Relaxed structures from a DFT study of an O vacancy near the interface of amorphous Al2O3 on amorphous InGa3Zn2O8

They can include metastable forms and reference structures, such as a clean host or a free molecule. Learned potentials proposed many of the starting structures, and made any amorphous part.

A reaction's end (Al52Ga30H2In10O157Zn20), relaxed in r2SCAN:
271
Lattice="11 0 0 0 11 0 0 0 25.3497" pbc="T T T"
Ga 8.36 3.901 0.234
O 7.865 9.379 0.219
O 0.275 9.901 0.277
In 2.506 3.903 0.448
Zn 7.561 0.333 0.716
Zn 3.602 0.67 0.681
O 5.601 7.196 0.72
Ga 9.58 9.088 0.925
Ga 5.537 5.242 0.97
Ga 3.424 7.341 1.016
O 5.785 3.197 1.213
O 3.678 5.469 1.164
O 8.941 5.462 1.16
In 10.975 6.186 1.25
O 1.503 7.725 1.198
O 8.976 2.82 1.618
O 2.985 2.28 1.674
Zn 10.919 2.857 1.704
O 3.287 10.089 1.719
O 0.349 0.975 1.77
Zn 1.431 9.71 1.9
O 8.974 10.553 2.131
O 6.268 0.351 2.183
O 0.79 4.454 2.313
O 9.854 7.792 2.318
Ga 6.036 2.096 2.622
O 6 5.516 2.806
Zn 8.288 6.397 2.77
O 3.917 7.81 2.791
O 7.249 7.995 3.104
Ga 10.271 0.369 3.172
Zn 8.695 3.669 3.285
Ga 5.611 7.293 3.352
Ga 3.837 9.844 3.445
Ga 2.821 2.002 3.455
In 7.279 10.011 3.473
O 0.368 9.823 3.596
O 4.642 2.538 3.861
O 7.275 2.454 3.945
Zn 4.768 4.574 3.906
O 0.937 6.707 3.86
Ga 10.698 8.063 3.953
O 2.857 0.331 4.122
Ga 1.26 4.801 4.07
O 10 1.867 4.279
O 8.717 5.237 4.31
Zn 2.776 7.128 4.343
O 5.408 9.739 4.385
O 1.749 2.938 4.571
O 3.097 5.203 4.671
O 8.675 10.681 4.91
O 2.937 8.908 5.044
Zn 1.591 10.347 5.126
Ga 8.304 1.518 5.217
O 5.144 7.211 5.176
Ga 5.489 2.442 5.558
O 5.902 4.254 5.62
O 10.007 7.98 5.62
O 0.511 4.687 5.813
Zn 10.7 2.896 5.865
Ga 4.606 8.846 5.982
O 6.64 1.113 6.079
In 7.812 4.98 6.217
Zn 4.8 5.84 6.418
O 8.747 2.853 6.517
In 2.438 3.855 6.52
Zn 10.74 6.322 6.575
O 4.045 2.433 6.722
In 9.132 9.572 6.687
O 0.51 10.283 6.663
O 4.535 10.443 6.988
O 7.092 9.157 7.191
O 0.96 2.444 7.428
O 1.359 7.044 7.407
Ga 6.314 10.805 7.387
O 9.204 5.71 7.496
O 3.627 5.085 7.744
O 6.318 5.994 7.652
Ga 0.853 8.722 7.734
Zn 1.484 0.55 7.769
O 4.211 8.044 7.797
O 8.859 0.244 8.074
Ga 4.442 1.923 8.437
O 10.12 8.787 8.444
In 8.055 2.225 8.517
O 6.133 1.185 8.674
Zn 2.874 6.696 8.691
Ga 3.856 9.793 8.675
In 6.186 7.822 8.767
O 2.008 9.575 8.83
O 3.154 0.743 8.886
Ga 5.462 4.83 8.958
O 7.14 4.003 9.133
Ga 0.38 2.742 9.191
Zn 8.768 5.151 9.268
O 9.678 3.248 9.57
O 4.505 3.299 9.648
O 5.509 9.717 9.595
O 0.255 0.879 9.671
O 1.608 3.96 9.828
Ga 9.593 10.953 9.788
Ga 9.508 7.906 9.92
O 4.866 6.305 9.96
O 7.785 7.31 9.973
Zn 1.907 0.071 10.355
Zn 6.324 0.246 10.534
O 8.221 1.037 10.53
O 10.024 6.229 10.456
O 2.048 6.944 10.554
Ga 3.089 3.351 10.812
O 9.815 9.486 10.963
In 0.745 5.391 11.204
O 2.994 9.794 11.248
O 2.449 1.752 11.483
In 9.202 2.619 11.702
Zn 7.943 6.305 11.762
Ga 4.505 6.357 11.768
Ga 2.198 8.281 11.833
O 5.293 0.983 12.001
O 3.564 4.683 12.018
O 0.026 3.58 12.166
O 8.231 4.447 12.243
O 6.143 6.887 12.413
Zn 3.673 0.127 12.488
O 10.348 1.015 12.739
Ga 1.094 1.555 12.787
Ga 9.9 9.146 12.824
O 3.543 7.518 12.909
O 8.56 7.862 12.953
O 0.666 8.37 12.981
Ga 6.184 1.783 13.349
O 0.908 5.708 13.281
O 8.025 1.907 13.427
O 2.002 0.05 13.486
Ga 6.8 8.239 13.533
O 5.918 3.602 13.604
Zn 4.049 4.091 13.752
O 6.609 10.036 13.764
Al 7.628 4.125 13.86
Al 0.369 4.156 13.928
O 1.529 2.794 14.015
Al 0.795 7.119 14.281
O 9.711 10.036 14.43
Ga 9.385 0.933 14.482
H 9.881 4.49 14.505
O 7.503 5.729 14.706
Al 3.817 7.578 14.727
O 4.248 5.75 14.946
O 5.554 1.346 15.094
O 5.784 7.664 15.083
O 3.458 9.357 15.087
Al 2.067 10.508 15.136
H 8.241 3.411 15.177
O 2.192 6.95 15.299
O 10.393 7.301 15.316
Al 6.519 10.836 15.304
O 3.425 3.458 15.544
Al 5.906 5.858 15.611
O 10.406 2.062 15.662
Al 8.823 6.503 15.678
Al 1.703 2.637 15.796
O 1.067 4.398 15.76
O 8.077 0.402 15.938
Al 2.67 5.254 15.85
Al 9.996 9.014 15.934
O 2.33 0.997 16.043
O 0.727 9.693 16.024
O 8.317 8.212 16.1
Al 4.913 2.692 16.155
Al 9.531 3.422 16.424
O 5.883 4.171 16.413
O 5.815 9.82 16.527
Al 4.149 9.384 16.742
Al 6.641 8.232 16.777
O 8.969 5.128 16.852
O 4.203 7.69 17.09
O 6.724 6.391 17.19
O 8.005 2.826 17.325
Al 7.299 4.453 17.427
Al 8.004 1.126 17.56
O 2.727 5.357 17.611
O 2.977 10.229 17.625
O 4.442 1.959 17.657
O 1.652 2.628 17.742
Al 1.229 9.652 17.758
Al 2.79 1.053 17.906
O 10.377 3.463 18.125
O 10.306 9.129 18.102
Al 2.996 7.028 18.17
O 1.517 7.984 18.222
Al 1.333 4.386 18.298
O 6.591 0.537 18.399
O 9.49 0.791 18.465
Al 0.024 1.836 18.539
O 0.215 5.736 18.509
O 6.964 8.548 18.507
O 1.021 0.258 18.567
Al 9.573 5.058 18.93
Al 10.87 7.444 18.921
Al 7.351 6.844 18.965
O 9.113 6.868 19.037
O 7.588 4.86 19.122
Al 5.242 1.553 19.227
Al 9.572 10.24 19.352
Al 6.47 10.027 19.478
O 3.493 0.968 19.667
O 4.79 9.37 19.658
O 3.541 6.832 19.815
O 6.065 2.928 20.136
O 1.964 4.285 20.061
O 6.044 6.473 20.126
O 0.571 1.929 20.242
O 8.088 10.126 20.257
Al 1.098 0.178 20.471
Al 6.229 4.725 20.549
O 0.305 7.49 20.647
O 2.207 9.767 20.593
O 5.788 0.48 20.681
O 9.896 4.71 20.654
Al 4.983 7.857 20.653
Al 3.882 10.507 20.692
Al 3.029 5.515 20.84
O 10.566 10.327 20.769
Al 1.396 3.063 21.244
O 4.455 4.611 21.395
Al 6.662 1.846 21.498
Al 0.142 5.843 21.534
Al 1.83 8.169 21.532
O 6.353 8.669 21.556
O 3.684 8.225 21.909
Al 7.725 9.613 21.917
O 8.347 2.363 21.979
O 7.283 4.892 22.041
O 1.892 6.262 21.956
Al 8.976 4.234 22.141
O 1.102 0.435 22.27
O 2.769 2.475 22.257
O 0.488 3.993 22.401
O 3.996 10.952 22.504
Al 10.734 10.198 22.593
Al 4.213 3.412 22.68
O 9.854 6.051 22.743
O 9.206 9.073 22.728
O 7.208 0.121 22.882
O 5.711 2.487 22.86
O 0.915 8.843 23.036
Al 2.567 0.849 23.058
O 5.089 6.404 23.413
Al 8.538 1.386 23.476
Al 6.66 5.773 23.456
Al 9.328 7.484 23.549
Al 4.284 7.916 23.506
Al 5.466 10.818 23.531
O 10.038 0.495 23.881
O 9.324 3.785 23.948
O 7.656 7.127 24.04
Al 0.09 3.972 24.083
O 5.465 9.151 24.138
O 4.096 3.499 24.439
O 2.151 0.564 24.709
O 2.956 8.02 24.653
Al 5.757 2.613 24.781
O 6.69 4.592 24.838
Al 1.129 8.393 24.785
O 5.178 0.878 24.91
O 7.588 1.939 24.88
O 0.969 5.177 25.001
O 10.345 7.702 24.987
O 0.557 2.603 25.098
Al 6.651 8.205 25.073
Al 0.443 0.758 25.245

A reaction's end (Al52Ga30H2In10O157Zn20), relaxed in HSE06:
271
Lattice="11 0 0 0 11 0 0 0 25.3497" pbc="T T T"
Ga 8.368 3.935 0.222
O 7.866 9.357 0.228
O 0.282 9.9 0.275
In 2.529 3.895 0.391
Zn 7.535 0.299 0.691
Zn 3.594 0.689 0.673
O 5.615 7.186 0.711
Ga 5.54 5.233 0.938
Ga 9.585 9.081 0.928
Ga 3.437 7.328 0.977
O 3.685 5.461 1.115
O 8.944 5.489 1.146
O 5.788 3.18 1.191
In 10.974 6.189 1.238
O 1.513 7.713 1.176
O 8.978 2.858 1.599
O 0.345 0.998 1.729
O 2.971 2.313 1.67
Zn 10.927 2.884 1.654
O 3.285 10.133 1.746
Zn 1.446 9.691 1.882
O 8.983 10.539 2.142
O 6.281 0.345 2.184
O 0.731 4.486 2.346
O 9.877 7.797 2.333
Ga 6.048 2.09 2.605
O 3.932 7.824 2.737
O 5.991 5.507 2.772
Zn 8.308 6.413 2.775
Ga 10.297 0.385 3.123
O 7.247 8.002 3.096
Zn 8.672 3.674 3.277
Ga 5.613 7.285 3.288
Ga 2.825 2.026 3.451
Ga 3.854 9.892 3.455
In 7.289 10.007 3.466
O 0.382 9.844 3.588
O 4.657 2.536 3.85
O 7.282 2.428 3.933
Zn 4.779 4.569 3.892
O 0.965 6.74 3.888
Ga 10.723 8.085 3.961
O 2.87 0.368 4.138
Ga 1.268 4.832 4.073
O 10.012 1.822 4.282
O 8.685 5.236 4.309
Zn 2.821 7.142 4.286
O 5.422 9.775 4.392
O 1.761 2.963 4.571
O 3.112 5.211 4.656
O 2.96 8.926 5.006
O 8.613 10.661 4.959
O 5.125 7.224 5.116
Zn 1.603 10.344 5.114
Ga 8.314 1.509 5.205
Ga 5.481 2.449 5.555
O 5.907 4.251 5.606
O 10.056 8.027 5.639
O 0.537 4.71 5.816
Zn 10.701 2.925 5.856
Ga 4.615 8.852 5.952
O 6.652 1.167 6.131
In 7.806 4.976 6.22
Zn 4.816 5.858 6.378
O 8.765 2.85 6.482
In 2.444 3.86 6.506
Zn 10.767 6.342 6.603
O 4.043 2.43 6.729
In 9.113 9.56 6.705
O 0.618 10.306 6.718
O 4.543 10.437 6.991
O 7.096 9.167 7.238
Ga 6.314 10.812 7.374
O 0.954 2.5 7.453
O 9.206 5.714 7.461
O 1.345 7.073 7.5
O 6.318 6.025 7.61
O 3.649 5.078 7.714
Zn 1.495 0.639 7.768
O 4.235 8.044 7.753
Ga 0.874 8.768 7.799
O 8.851 0.256 8.082
Ga 4.438 1.903 8.437
In 8.032 2.211 8.454
O 10.121 8.851 8.463
O 6.116 1.145 8.703
Zn 2.92 6.709 8.659
Ga 3.869 9.767 8.661
In 6.191 7.806 8.766
O 3.14 0.723 8.886
Ga 5.443 4.818 8.9
O 7.12 3.991 8.973
O 2.062 9.474 8.967
Ga 0.354 2.765 9.225
Zn 8.815 5.145 9.242
O 9.624 3.217 9.52
O 4.486 3.281 9.642
O 5.475 9.669 9.643
O 0.252 0.886 9.687
Ga 9.588 10.955 9.784
O 1.613 3.949 9.851
O 4.9 6.28 9.925
O 7.841 7.226 9.916
Ga 9.551 7.889 9.919
O 10.245 6.254 10.272
Zn 1.915 0.053 10.366
Zn 6.273 0.243 10.567
O 8.206 1.007 10.572
O 2.329 6.903 10.736
Ga 3.085 3.314 10.822
O 9.814 9.483 10.962
In 0.836 5.41 11.236
O 2.954 9.832 11.392
O 2.406 1.755 11.558
In 9.098 2.628 11.657
Zn 7.577 6.348 11.68
Ga 4.22 6.427 11.674
O 5.277 1.052 12.045
O 10.898 3.61 12.008
O 8.006 4.46 12.034
O 3.496 4.665 12.014
Ga 2.169 8.338 11.981
O 5.886 7.019 12.351
Zn 3.65 0.182 12.572
O 10.26 1.128 12.837
O 8.308 8.028 12.847
Ga 9.786 9.136 12.817
Ga 1.054 1.558 12.864
H 9.602 5.784 12.851
H 9.478 6.504 12.984
O 0.548 8.259 12.964
O 3.399 7.482 13.081
Ga 6.125 1.864 13.416
O 0.855 5.538 13.364
Ga 6.58 8.335 13.487
O 1.937 0.072 13.566
O 7.976 2.197 13.62
O 5.878 3.678 13.667
Al 7.663 4.1 13.725
Al 10.952 4.048 13.778
Zn 4.014 4.194 13.77
O 6.435 10.121 13.791
O 1.263 2.861 14.097
Al 0.736 7.007 14.271
O 9.714 10.056 14.403
Ga 9.433 0.995 14.588
O 7.512 5.583 14.745
Al 3.711 7.514 14.894
O 5.49 1.397 15.139
O 4.192 5.726 15.057
O 5.788 7.625 15.09
O 3.376 9.323 15.138
O 10.315 7.284 15.248
Al 2.017 10.491 15.205
Al 6.447 10.887 15.345
O 2.064 6.827 15.371
O 3.283 3.454 15.529
Al 5.884 5.801 15.614
Al 8.764 6.503 15.72
O 8.063 0.404 15.888
O 10.546 1.92 15.897
Al 1.486 2.534 15.863
Al 2.546 5.151 15.924
Al 9.977 8.998 15.858
O 2.316 0.982 16.073
O 8.312 8.24 16.084
O 0.669 9.67 16.068
Al 4.795 2.733 16.186
O 0.874 4.28 16.192
Al 9.915 3.58 16.431
O 5.863 4.143 16.473
O 5.764 9.815 16.534
Al 6.636 8.233 16.725
Al 4.099 9.376 16.774
O 8.177 2.874 16.949
O 9.06 5.173 16.867
O 4.111 7.659 17.019
O 6.789 6.385 17.131
Al 7.399 4.417 17.337
Al 8.061 1.217 17.477
O 4.386 1.966 17.68
O 2.719 5.316 17.66
O 2.922 10.208 17.655
O 1.618 2.534 17.841
Al 1.166 9.619 17.813
Al 2.755 1.035 17.949
Al 2.954 6.991 18.172
O 10.299 9.11 18.191
O 6.628 0.62 18.321
O 10.372 3.465 18.253
Al 1.263 4.352 18.262
O 1.492 7.956 18.254
O 9.45 0.816 18.493
O 6.927 8.535 18.455
O 0.968 0.21 18.63
Al 0.011 1.813 18.593
O 0.199 5.737 18.596
Al 7.344 6.835 18.917
Al 9.559 5.057 18.992
Al 10.84 7.439 18.977
O 7.605 4.787 19.058
O 9.082 6.856 19.083
Al 5.232 1.555 19.216
Al 6.474 10.067 19.385
Al 9.559 10.257 19.371
O 4.818 9.361 19.645
O 3.505 0.925 19.679
O 3.564 6.82 19.797
O 6.062 2.917 20.129
O 1.957 4.265 20.054
O 6.057 6.441 20.075
O 8.055 10.066 20.224
O 0.554 1.897 20.301
Al 1.066 0.151 20.511
Al 6.232 4.704 20.518
O 5.832 0.47 20.62
Al 5.003 7.835 20.636
O 2.18 9.74 20.6
O 9.868 4.706 20.708
O 0.274 7.488 20.697
Al 3.858 10.453 20.682
Al 3.026 5.495 20.804
O 10.514 10.346 20.815
Al 1.407 3.059 21.237
O 4.456 4.6 21.378
Al 6.668 1.825 21.477
Al 1.818 8.146 21.54
Al 0.147 5.822 21.555
O 6.343 8.586 21.606
O 1.909 6.259 21.93
O 3.687 8.232 21.883
Al 7.702 9.568 21.89
O 8.339 2.351 21.98
O 7.267 4.885 22.029
O 2.775 2.45 22.246
Al 8.946 4.215 22.158
O 1.106 0.384 22.303
O 0.531 4.008 22.402
O 4.011 10.94 22.478
Al 4.223 3.388 22.648
Al 10.713 10.174 22.615
O 9.183 9.055 22.731
O 5.712 2.453 22.839
O 9.884 6.033 22.794
O 7.202 0.096 22.85
Al 2.579 0.83 23.045
O 0.898 8.817 23.045
Al 6.649 5.777 23.437
O 5.081 6.406 23.423
Al 8.526 1.357 23.462
Al 4.296 7.928 23.478
Al 5.471 10.813 23.514
Al 9.331 7.475 23.555
O 10.027 0.479 23.883
O 9.325 3.772 23.942
O 7.658 7.112 24.033
Al 0.089 3.985 24.065
O 5.468 9.154 24.141
O 4.113 3.485 24.408
O 2.967 8.032 24.635
O 2.161 0.57 24.699
Al 5.769 2.591 24.759
O 6.697 4.589 24.822
Al 1.131 8.39 24.783
O 5.176 0.864 24.897
O 7.584 1.907 24.864
O 0.972 5.16 25.017
O 10.339 7.71 24.999
O 0.565 2.606 25.064
Al 6.654 8.193 25.055
Al 0.448 0.76 25.216

A reaction's end (Al52Ga30H2In10O157Zn20), relaxed in HSE06:
271
Lattice="11 0 0 0 11 0 0 0 25.3497" pbc="T T T"
Ga 8.367 3.966 0.24
O 7.862 9.358 0.223
O 0.272 9.9 0.281
In 2.533 3.894 0.388
Zn 7.52 0.297 0.714
Zn 3.575 0.685 0.668
O 5.608 7.187 0.705
Ga 5.538 5.238 0.948
Ga 9.575 9.083 0.933
Ga 3.433 7.33 0.977
O 3.68 5.462 1.112
O 5.783 3.185 1.196
O 8.93 5.516 1.167
In 10.967 6.196 1.249
O 1.507 7.715 1.173
O 8.966 2.883 1.613
O 0.322 0.999 1.728
O 2.957 2.311 1.669
Zn 10.919 2.887 1.658
O 3.265 10.133 1.747
Zn 1.427 9.681 1.892
O 6.266 0.358 2.207
O 8.96 10.54 2.151
O 9.865 7.805 2.339
O 0.708 4.492 2.362
Ga 6.035 2.106 2.622
O 3.915 7.823 2.742
O 5.973 5.52 2.786
Zn 8.296 6.419 2.813
Ga 10.273 0.394 3.125
O 7.229 8.009 3.116
Zn 8.67 3.688 3.304
Ga 5.593 7.297 3.315
Ga 2.812 2.042 3.455
Ga 3.832 9.901 3.458
In 7.268 10.014 3.492
O 0.356 9.85 3.587
O 7.264 2.456 3.95
O 4.638 2.56 3.861
Zn 4.758 4.594 3.914
O 0.931 6.746 3.901
Ga 10.693 8.097 3.978
O 2.853 0.383 4.135
Ga 1.238 4.838 4.091
O 9.986 1.836 4.281
Zn 2.79 7.152 4.294
O 8.66 5.242 4.356
O 5.394 9.774 4.4
O 1.742 2.968 4.582
O 3.082 5.22 4.675
O 2.923 8.943 5.001
O 8.59 10.681 4.977
O 5.081 7.233 5.134
Zn 1.573 10.374 5.107
Ga 8.286 1.524 5.218
Ga 5.452 2.476 5.573
O 5.877 4.277 5.635
O 9.999 8.033 5.647
O 0.501 4.702 5.834
Zn 10.683 2.908 5.868
Ga 4.569 8.864 5.966
O 6.617 1.184 6.132
In 7.775 4.971 6.281
Zn 4.769 5.881 6.409
O 8.753 2.836 6.516
In 2.413 3.866 6.525
Zn 10.71 6.34 6.599
In 9.082 9.585 6.732
O 0.54 10.328 6.679
O 4.021 2.455 6.752
O 4.49 10.46 6.988
O 7.05 9.197 7.217
O 1.315 7.087 7.432
Ga 6.26 10.833 7.368
O 0.924 2.473 7.471
O 9.18 5.711 7.526
O 6.272 6.064 7.641
O 3.601 5.098 7.746
Ga 0.839 8.773 7.741
Zn 1.483 0.6 7.779
O 4.173 8.063 7.769
O 8.828 0.245 8.156
Ga 4.424 1.933 8.463
In 8.008 2.197 8.495
O 10.118 8.845 8.465
O 6.092 1.154 8.716
Zn 2.826 6.715 8.689
Ga 3.823 9.799 8.663
In 6.142 7.852 8.769
O 3.12 0.77 8.915
O 7.072 3.994 8.898
Ga 5.399 4.852 8.917
O 1.995 9.584 8.869
Ga 0.297 2.738 9.225
Zn 8.77 5.092 9.292
O 9.584 3.212 9.588
O 5.421 9.694 9.635
O 4.449 3.314 9.664
O 0.197 0.898 9.763
O 1.495 3.951 9.898
Ga 9.526 7.937 9.921
Ga 9.544 10.97 9.874
O 4.859 6.313 9.966
O 7.774 7.465 9.957
Zn 1.879 0.085 10.376
O 10.01 6.259 10.456
Zn 6.266 0.21 10.574
O 8.173 1.025 10.643
O 2.022 6.939 10.572
Ga 3.016 3.354 10.806
O 9.795 9.488 11.041
In 0.712 5.417 11.277
O 2.899 9.801 11.328
O 2.347 1.784 11.556
Zn 7.857 6.453 11.664
In 9.047 2.665 11.769
Ga 4.437 6.36 11.766
O 7.915 4.547 11.889
Ga 2.17 8.253 11.863
O 5.225 0.931 12.046
O 3.423 4.734 11.958
O 10.773 3.709 12.215
O 6.069 6.938 12.405
Zn 3.601 0.096 12.552
Ga 1.029 1.562 12.883
Ga 9.871 9.06 12.899
O 10.221 1.158 13.015
O 3.482 7.478 12.966
O 8.516 7.806 13.045
O 0.615 8.252 12.958
Ga 6.015 1.871 13.355
Al 7.218 4.216 13.445
O 1.063 5.582 13.369
O 7.768 2.453 13.482
O 5.532 3.657 13.477
O 1.917 0.062 13.561
Ga 6.741 8.24 13.564
Zn 3.689 4.154 13.747
O 6.633 10.041 13.759
Al 0.094 4.191 13.963
O 1.341 2.853 14.084
H 9.756 5.478 14.078
Al 0.81 7.047 14.281
O 9.808 9.956 14.513
H 9.736 3.456 14.728
O 7.368 5.495 14.656
Ga 9.688 0.82 14.794
Al 3.776 7.519 14.813
O 4.166 5.705 15.013
O 5.525 1.358 15.102
O 5.764 7.593 15.078
O 3.471 9.337 15.084
Al 2.096 10.491 15.2
Al 8.95 6.371 15.31
Al 6.543 10.863 15.28
O 2.145 6.911 15.371
O 10.509 7.321 15.382
O 3.261 3.471 15.591
Al 5.841 5.766 15.621
O 8.135 0.441 15.867
Al 1.564 2.55 15.863
O 0.798 4.333 15.913
Al 2.528 5.209 15.911
O 8.339 8.077 15.951
Al 10.044 8.907 16.025
O 2.418 0.996 16.053
O 10.706 1.818 16.112
Al 4.808 2.705 16.148
O 0.769 9.696 16.082
O 5.888 4.083 16.408
Al 9.924 3.532 16.456
O 5.87 9.78 16.475
O 9.059 5.146 16.668
Al 6.718 8.156 16.674
Al 4.197 9.358 16.729
O 8.223 2.86 16.99
O 4.139 7.659 17.044
Al 7.441 4.447 17.242
O 6.704 6.324 17.15
Al 8.075 1.213 17.486
O 2.653 5.326 17.649
O 3.031 10.209 17.625
O 4.441 1.963 17.666
O 1.68 2.599 17.796
Al 1.288 9.627 17.782
Al 2.825 1.042 17.919
O 10.269 9.094 18.071
O 10.432 3.486 18.241
Al 2.974 6.998 18.172
O 6.651 0.591 18.308
O 1.507 7.969 18.275
Al 1.298 4.343 18.39
O 6.987 8.512 18.407
O 9.475 0.79 18.478
Al 0.046 1.786 18.471
O 1.037 0.212 18.57
O 0.214 5.724 18.611
Al 7.357 6.792 18.869
O 7.658 4.776 18.999
Al 9.568 5.048 19.01
Al 10.85 7.427 18.952
O 9.101 6.843 19.067
Al 5.274 1.549 19.206
Al 6.505 10.03 19.342
Al 9.566 10.225 19.327
O 4.858 9.337 19.642
O 3.542 0.929 19.658
O 3.581 6.791 19.797
O 6.1 2.907 20.128
O 1.981 4.254 20.102
O 6.085 6.42 20.061
O 0.587 1.897 20.215
O 8.072 10.043 20.207
Al 1.093 0.155 20.459
Al 6.257 4.691 20.512
O 5.849 0.456 20.61
Al 5.029 7.812 20.634
O 2.218 9.751 20.58
O 9.881 4.697 20.716
O 0.287 7.492 20.678
O 10.555 10.309 20.748
Al 3.906 10.46 20.664
Al 3.049 5.495 20.843
Al 1.392 3.019 21.25
O 4.477 4.585 21.386
Al 6.684 1.807 21.484
Al 1.832 8.156 21.527
Al 0.149 5.832 21.553
O 6.361 8.553 21.614
O 1.905 6.26 21.939
O 3.697 8.213 21.873
Al 7.705 9.558 21.876
O 8.352 2.342 21.996
O 7.281 4.876 22.028
O 2.781 2.436 22.244
Al 8.96 4.206 22.172
O 1.1 0.408 22.253
O 0.518 3.976 22.41
O 4.02 10.933 22.469
Al 4.232 3.366 22.649
Al 10.724 10.177 22.573
O 9.197 9.058 22.705
O 7.203 0.087 22.839
O 5.719 2.432 22.842
O 9.892 6.042 22.788
Al 2.575 0.81 23.027
O 0.914 8.836 23.031
Al 6.653 5.773 23.434
O 5.084 6.401 23.415
Al 8.524 1.336 23.472
Al 9.332 7.482 23.548
Al 4.297 7.923 23.476
Al 5.472 10.812 23.518
O 10.038 0.471 23.861
O 9.322 3.793 23.963
O 7.661 7.113 24.029
Al 0.087 3.976 24.077
O 5.466 9.151 24.137
O 4.117 3.475 24.406
O 2.964 8.03 24.63
O 2.148 0.551 24.679
Al 5.773 2.583 24.769
O 6.697 4.591 24.827
Al 1.127 8.398 24.777
O 5.169 0.858 24.904
O 7.583 1.886 24.87
O 0.966 5.153 25.028
O 10.341 7.715 24.991
O 0.561 2.597 25.07
Al 6.653 8.19 25.053
Al 0.44 0.753 25.216
